Relaxed crystal structures

Fe3AlO6 (Pna21), relaxed in r2SCAN+U:
{"group": "Pna2_1", "cell": {"a": 4.999, "b": 8.666, "c": 9.448}, "sites": [["Fe", "4a", 0.1934, 0.1496, 0.5807], ["Fe", "4a", 0.675, 0.0268, 0.7931], ["Fe", "4a", 0.181, 0.1498, 0.0019], ["Al", "4a", 0.8162, 0.1642, 0.3087], ["O", "4a", 0.9878, 0.3221, 0.4189], ["O", "4a", 0.5069, 0.481, 0.426], ["O", "4a", 0.6646, 0.0069, 0.2017], ["O", "4a", 0.1466, 0.1702, 0.2024], ["O", "4a", 0.8419, 0.167, 0.6693], ["O", "4a", 0.527, 0.1678, 0.9378]]}

Fe3GaO6 (Pna21), relaxed in r2SCAN+U:
{"group": "Pna2_1", "cell": {"a": 5.096, "b": 8.76, "c": 9.475}, "sites": [["Fe", "4a", 0.1924, 0.1513, 0.582], ["Fe", "4a", 0.6784, 0.0303, 0.7934], ["Fe", "4a", 0.1827, 0.1516, -0.0011], ["Ga", "4a", 0.8145, 0.1618, 0.3086], ["O", "4a", 0.9814, 0.3228, 0.4243], ["O", "4a", 0.5146, 0.486, 0.4298], ["O", "4a", 0.6562, 0.0005, 0.2018], ["O", "4a", 0.1528, 0.1639, 0.1991], ["O", "4a", 0.8456, 0.1681, 0.6708], ["O", "4a", 0.5254, 0.1684, 0.9377]]}

Fe3ScO6 (P21), relaxed in r2SCAN+U:
{"group": "P2_1", "cell": {"a": 5.191, "b": 9.586, "c": 8.941, "beta": 90.34}, "sites": [["Fe", "2a", 0.1917, 0.582, 0.1451], ["Fe", "2a", 0.6808, 0.793, 0.0289], ["Fe", "2a", 0.1829, 0.7897, 0.4589], ["Fe", "2a", 0.1819, 0.9923, 0.1474], ["Fe", "2a", 0.6834, 0.9927, 0.3449], ["Fe", "2a", 0.8107, 0.3002, 0.1593], ["Sc", "2a", 0.6939, 0.573, 0.3393], ["Sc", "2a", 0.3067, 0.3001, 0.3417], ["O", "2a", 0.9789, 0.4196, 0.3185], ["O", "2a", 0.4876, 0.4234, 0.1728], ["O", "2a", 0.5201, 0.424, 0.4964], ["O", "2a", 0.0197, 0.4248, 0.0134], ["O", "2a", 0.6485, 0.1958, 0.0007], ["O", "2a", 0.1407, 0.1976, 0.5096], ["O", "2a", 0.151, 0.1876, 0.1573], ["O", "2a", 0.663, 0.1886, 0.34], ["O", "2a", 0.8563, 0.6692, 0.158], ["O", "2a", 0.3371, 0.6653, 0.3232], ["O", "2a", 0.5258, 0.9293, 0.1658], ["O", "2a", 0.0275, 0.931, 0.3278]]}

Fe3RhO6 (Pna21), relaxed in r2SCAN+U:
{"group": "Pna2_1", "cell": {"a": 5.18, "b": 8.821, "c": 9.446}, "sites": [["Fe", "4a", 0.1834, 0.1559, 0.583], ["Fe", "4a", 0.6681, 0.0324, 0.7931], ["Fe", "4a", 0.1782, 0.1521, 0.9972], ["Rh", "4a", 0.8265, 0.1603, 0.3094], ["O", "4a", 0.9912, 0.3247, 0.4283], ["O", "4a", 0.5273, 0.4893, 0.431], ["O", "4a", 0.6544, 0.9921, 0.1977], ["O", "4a", 0.1647, 0.1615, 0.2003], ["O", "4a", 0.8427, 0.1662, 0.6708], ["O", "4a", 0.5177, 0.1696, 0.9387]]}

Fe4In2O9 (R-3c), relaxed in r2SCAN+U:
{"group": "R-3c", "cell": {"a": 5.713, "c": 36.337}, "sites": [["Fe", "6b", 0, 0, 0], ["Fe", "18e", 0.3339, 0, 0.25], ["In", "12c", 0, 0, 0.3345], ["O", "6a", 0, 0, 0.25], ["O", "12c", 0, 0, 0.0866], ["O", "36f", 0.3181, 0.3131, 0.028]]}

Fe5In3O12 (P63/mmc), relaxed in r2SCAN+U:
{"group": "P6_3/mmc", "cell": {"a": 6.621, "c": 12.15}, "sites": [["Fe", "2a", 0, 0, 0], ["Fe", "6h", 0.165, 0.33, 0.25], ["Fe", "2d", "1/3", "2/3", 0.75], ["In", "6g", 0.5, 0, 0], ["O", "2b", 0, 0, 0.25], ["O", "6h", 0.4993, 0.9986, 0.25], ["O", "12k", 0.1592, 0.3184, 0.084], ["O", "4f", "1/3", "2/3", 0.5849]]}

Fe3ScO6 (Pna21), relaxed in r2SCAN+U:
{"group": "Pna2_1", "cell": {"a": 5.187, "b": 9.018, "c": 9.514}, "sites": [["Fe", "4a", 0.1993, 0.1561, 0.584], ["Fe", "4a", 0.6855, 0.0401, 0.7947], ["Fe", "4a", 0.1797, 0.1523, 0.9991], ["Sc", "4a", 0.8088, 0.1551, 0.311], ["O", "4a", 0.9863, 0.3213, 0.4367], ["O", "4a", 0.5299, 0.4925, 0.4367], ["O", "4a", 0.6421, 0.9866, 0.2046], ["O", "4a", 0.1631, 0.1565, 0.1986], ["O", "4a", 0.8585, 0.1701, 0.675], ["O", "4a", 0.521, 0.1717, 0.9411]]}

Fe4Sc2O9 (R-3c), relaxed in r2SCAN+U:
{"group": "R-3c", "cell": {"a": 5.689, "c": 35.336}, "sites": [["Fe", "6b", 0, 0, 0], ["Fe", "18e", 0.3302, 0, 0.25], ["Sc", "12c", 0, 0, 0.339], ["O", "6a", 0, 0, 0.25], ["O", "12c", 0, 0, 0.0903], ["O", "36f", 0.3272, 0.3111, 0.0272]]}

Fe5In3O12 (P-31m), relaxed in r2SCAN+U:
{"group": "P-31m", "cell": {"a": 5.732, "c": 24.312}, "sites": [["Fe", "1a", 0, 0, 0], ["Fe", "2e", 0, 0, 0.2482], ["Fe", "6k", 0.3306, 0, 0.1245], ["Fe", "6k", 0.6685, 0, 0.3732], ["In", "1b", 0, 0, 0.5], ["In", "2c", "1/3", "2/3", 0], ["In", "2d", "1/3", "2/3", 0.5], ["In", "4h", "1/3", "2/3", 0.2493], ["O", "2e", 0, 0, 0.1248], ["O", "2e", 0, 0, 0.3761], ["O", "4h", "1/3", "2/3", 0.1243], ["O", "4h", "1/3", "2/3", 0.3716], ["O", "6k", 0.3181, 0, 0.0416], ["O", "6k", 0.3196, 0, 0.2073], ["O", "6k", 0.6846, 0, 0.2905], ["O", "6k", 0.6652, 0, 0.4562]]}
